Relaxed surfaces of HfMnB4 (Cmmm)

Miller indices refer to the conventional cell with roughly a = 7.1 Å, b = 9.0 Å, c = 3.3 Å. A slab's termination, or an adsorbate's site, needn't be the most stable one. Unless it was free, the lattice is the bulk crystal's, which may come from another functional.

A (131) slab with H added as an adsorbate (B48HHf12Mn12, net moment 0.1 μB), relaxed in r2SCAN with the first 36 atoms held:
73
Lattice="6.6225 0 0 -2.2265 7.5061 0 0 0 26.6327" pbc="T T F"
B 0.525 0.87 6.347
Mn 2.383 1.922 6.318
B -0.453 7.359 6.31
B 4.072 3.521 6.404
B 1.542 5.354 6.662
Hf 4.077 5.925 6.691
B 2.462 3.998 6.951
B -0.031 5.889 7.025
B 4.467 2.026 7.077
Hf -0.129 3.326 7.05
Mn 1.547 7.372 7.111
B 5.716 0.846 7.181
B 3.339 1.689 8.383
B 2.071 2.83 8.358
B -0.981 5.312 8.435
Mn 4.013 3.757 8.557
B 3.123 7.234 8.62
Hf 1.255 0.37 8.744
B 4.068 5.872 9.14
Mn 5.36 1.809 9.231
Hf 1.563 5.214 9.152
B 3.783 0.31 9.302
B -0.535 3.93 9.336
B 0.722 2.778 9.395
B 4.932 3.575 10.544
B 3.674 4.721 10.493
Mn -0.98 5.674 10.633
B 0.62 7.198 10.589
B 0.333 1.625 10.743
Hf 2.847 2.259 10.822
Hf 3.151 7.145 11.215
B 1.264 0.266 11.266
B 5.386 2.2 11.427
Mn 0.362 3.712 11.376
B 2.335 4.676 11.542
B 1.075 5.818 11.477
B -1.357 6.608 12.594
B 4.443 1.575 12.705
B -0.099 5.464 12.657
Mn 2.846 0.063 12.757
B 1.94 3.51 12.865
Hf 4.445 4.142 12.919
Hf 0.358 1.511 13.318
B 2.869 2.154 13.386
B 0.361 4.082 13.544
Mn 1.957 5.608 13.499
B 4.899 0.202 13.596
B 3.928 6.566 13.648
B 2.474 1 14.719
B -0.572 3.464 14.832
B 1.506 7.349 14.792
Mn 4.47 1.967 14.895
B 3.538 5.402 14.987
Hf -0.588 6.066 14.979
Hf 1.954 3.403 15.396
B 4.489 4.046 15.498
Mn 3.567 7.501 15.621
B 1.964 5.979 15.708
B 1.131 0.952 15.771
B -0.132 2.088 15.759
Hf 3.268 0.498 17.028
B 4.126 2.93 16.955
Mn -0.552 3.921 17.02
B 5.362 1.753 17.058
B 1.026 5.41 17.114
B -1.442 7.303 17.16
Hf 3.561 5.308 17.409
B -0.54 5.946 17.48
B 5.843 0.304 17.768
Mn 0.841 1.883 17.842
B 2.698 2.925 17.787
B 1.454 3.947 17.833
H 3.018 7.121 18.625

A (131) slab with N added as an adsorbate (B48Hf12Mn12N, net moment 0.1 μB), relaxed in r2SCAN with the first 36 atoms held:
73
Lattice="6.6225 0 0 -2.2265 7.5061 0 0 0 26.6327" pbc="T T F"
B 0.525 0.87 6.347
Mn 2.383 1.922 6.318
B -0.453 7.359 6.31
B 4.072 3.521 6.404
B 1.542 5.354 6.662
Hf 4.077 5.925 6.691
B 2.462 3.998 6.951
B -0.031 5.889 7.025
B 4.467 2.026 7.077
Hf -0.129 3.326 7.05
Mn 1.547 7.372 7.111
B 5.716 0.846 7.181
B 3.339 1.689 8.383
B 2.071 2.83 8.358
B -0.981 5.312 8.435
Mn 4.013 3.757 8.557
B 3.123 7.234 8.62
Hf 1.255 0.37 8.744
B 4.068 5.872 9.14
Mn 5.36 1.809 9.231
Hf 1.563 5.214 9.152
B 3.783 0.31 9.302
B -0.535 3.93 9.336
B 0.722 2.778 9.395
B 4.932 3.575 10.544
B 3.674 4.721 10.493
Mn -0.98 5.674 10.633
B 0.62 7.198 10.589
B 0.333 1.625 10.743
Hf 2.847 2.259 10.822
Hf 3.151 7.145 11.215
B 1.264 0.266 11.266
B 5.386 2.2 11.427
Mn 0.362 3.712 11.376
B 2.335 4.676 11.542
B 1.075 5.818 11.477
B -1.357 6.609 12.594
B 4.442 1.575 12.708
B -0.097 5.468 12.654
Mn 2.847 0.065 12.757
B 1.94 3.511 12.864
Hf 4.447 4.136 12.915
Hf 0.359 1.51 13.31
B 2.868 2.151 13.387
B 0.357 4.089 13.539
Mn 1.964 5.609 13.502
B 4.895 0.2 13.597
B 3.926 6.563 13.649
B 2.487 1.003 14.734
B -0.582 3.463 14.818
B 1.517 7.37 14.819
Mn 4.465 1.968 14.896
B 3.536 5.409 15.002
Hf -0.575 6.073 14.976
Hf 1.944 3.418 15.372
B 4.47 4.041 15.508
Mn 5.82 0.018 15.591
B -0.127 2.085 15.732
B 1.962 5.976 15.699
B 1.143 0.946 15.769
B 5.38 1.775 16.992
B 4.106 2.923 16.954
Mn -0.591 3.897 17.004
B 0.968 5.323 17.021
B -1.416 7.302 17.138
Hf 3.415 0.378 17.232
B -0.574 5.908 17.447
Hf 3.461 5.383 17.534
Mn 0.845 1.857 17.806
B 2.685 2.913 17.792
B 1.412 3.898 17.794
B 5.808 0.34 17.853
N 2.654 7.022 18.557
